Relaxed point defects in Mg2Sn2As3P (C2)

Each is one defect in a periodic cell, named by the atoms that it adds and removes. Nearby atoms may have rearranged, and its site needn't be the most stable one. Unless it was free, the lattice is the bulk crystal's, which may come from another functional.

One interstitial Au atom (As24AuMg16P8Sn16), relaxed in r2SCAN+rVV10 with the lattice free:
65
Lattice="0.0403 -12.1318 -0.018 -10.481 -6.0388 -5.3936 15.9248 12.0707 -5.4576" pbc="T T T"
As 5.492 1.483 -10.823
Mg 3.554 -6.117 -10.123
Mg 3.499 -0.061 -10.105
Sn 6.102 -3.017 -8.842
Sn 6.082 3.045 -8.827
P 4.138 -1.567 -8.154
P 10.652 1.549 -8.105
P 4.121 4.504 -8.142
Au -1.324 -3.144 -7.726
Sn 2.208 -3.065 -7.492
Sn 8.723 0.008 -7.518
Sn 2.149 3.054 -7.483
Sn 8.722 6.083 -7.53
Sn -4.504 -6.05 -7.42
As 0.217 -1.392 -6.853
As -6.465 -10.558 -6.765
As 0.16 -7.586 -6.815
As -6.487 -4.484 -6.759
As 6.746 -4.548 -6.826
As 6.703 1.519 -6.82
As 13.342 4.523 -6.79
Mg 11.36 9.006 -6.266
Mg -1.854 -9.116 -6.172
Mg 4.758 -6.117 -6.195
Mg 4.72 -0.053 -6.171
Mg 11.314 3.013 -6.145
As 9.384 -1.646 -5.593
As 9.343 4.596 -5.456
As -3.818 -7.561 -5.397
As 2.776 -4.56 -5.426
As 2.728 1.504 -5.441
As -3.998 -13.442 -5.307
Mg -1.831 -2.519 -5.323
Mg 7.332 3.046 -4.82
Mg -5.85 -15.179 -4.677
Mg -5.835 -9.088 -4.68
Mg 0.794 -6.109 -4.746
Mg 7.354 -3.073 -4.747
Mg 0.74 0.015 -4.608
As 12.015 7.611 -4.152
As -7.825 -13.582 -4.102
As -1.242 -10.568 -4.077
As 5.39 -7.572 -4.105
As -7.84 -7.521 -4.095
As 5.36 -1.508 -4.087
As 12.007 1.469 -4.148
As -1.181 -4.57 -3.979
Sn 10.044 -0.172 -3.554
Sn 9.939 6.199 -3.479
Sn 3.369 -9.078 -3.422
Sn -3.257 -6.033 -3.35
Sn 3.355 -3.011 -3.396
Sn -3.301 -11.958 -3.279
P 7.914 1.162 -3.207
P 1.405 -7.605 -2.77
P 7.998 -4.543 -2.762
P -5.214 -4.562 -2.744
P 1.376 -1.562 -2.728
Sn -0.564 -9.041 -2.058
Sn 6.035 -6.01 -2.102
Sn -0.57 -3.006 -1.965
As -2.555 -13.588 -1.355
Mg 2.015 -6.099 -0.796
Mg 1.988 -0.022 -0.771
As 0.066 -10.579 -0.031
